Relaxed surfaces of Sc2Si2O7 (C2/m)

Miller indices refer to the conventional cell with roughly a = 6.5 Å, b = 8.5 Å, c = 4.7 Å, beta = 102.8°. A slab's termination, or an adsorbate's site, needn't be the most stable one. Unless it was free, the lattice is the bulk crystal's, which may come from another functional.

A (110) slab (28 O, 8 Sc and 8 Si atoms), relaxed in r2SCAN with the first 14 atoms held:
44
Lattice="4.6882 0 0 0.7224 5.3053 0 0 0 34.1725" pbc="T T F"
O 3.308 3.473 14.144
O 1.622 1.503 14.542
O 5.346 4.839 14.941
Si 0.867 0.652 15.682
Sc 3.966 3.612 16.118
O 2.086 0.005 16.547
O 4.624 1.679 16.544
O 2.585 2.831 17.628
O 5.123 4.504 17.626
Sc 3.243 0.897 18.054
Si 1.654 3.858 18.491
O 2.585 4.976 19.232
O 0.899 3.006 19.63
O 3.902 1.037 20.029
O 2.215 1.816 7.378
O 4.586 4.816 7.613
Sc 0.787 3.056 8.034
Si 3.113 0.791 8.26
O 4.228 1.778 9.02
O 2.148 0.241 9.463
O 1.427 3.363 9.901
Si 2.323 4.541 10.596
Sc 4.708 2.099 11.042
O 3.582 3.869 11.381
O 0.676 0.184 11.552
O 3.307 1.353 12.528
O 1.155 3.005 12.546
Sc 4.688 4.711 12.967
Si 2.371 2.359 13.407
Si 4.838 2.151 20.765
Sc 3.243 5.104 21.206
O 1.366 1.504 21.626
O 3.903 3.157 21.645
O 1.845 4.325 22.621
O 3.627 0.64 22.792
Sc 2.501 2.41 23.13
Si 0.921 5.274 23.576
O 1.094 1.147 24.271
O 5.061 4.268 24.709
O 2.981 2.731 25.152
Si 4.096 3.718 25.913
Sc 1.734 1.453 26.138
O 3.346 4.999 26.56
O 4.994 2.693 26.795
